Relaxed crystal structures

BeSe (P63mc), relaxed in HSE06+D3:
{"group": "P6_3mc", "cell": {"a": 3.581, "c": 5.903}, "sites": [["Be", "2b", "1/3", "2/3", 0], ["Se", "2b", "1/3", "2/3", 0.3739]]}

MgSe (P63mc), relaxed in HSE06+D3:
{"group": "P6_3mc", "cell": {"a": 4.172, "c": 6.696}, "sites": [["Mg", "2b", "1/3", "2/3", 0], ["Se", "2b", "1/3", "2/3", 0.3801]]}

BeS (P63mc), relaxed in HSE06+D3:
{"group": "P6_3mc", "cell": {"a": 3.385, "c": 5.574}, "sites": [["Be", "2b", "1/3", "2/3", 0], ["S", "2b", "1/3", "2/3", 0.3741]]}
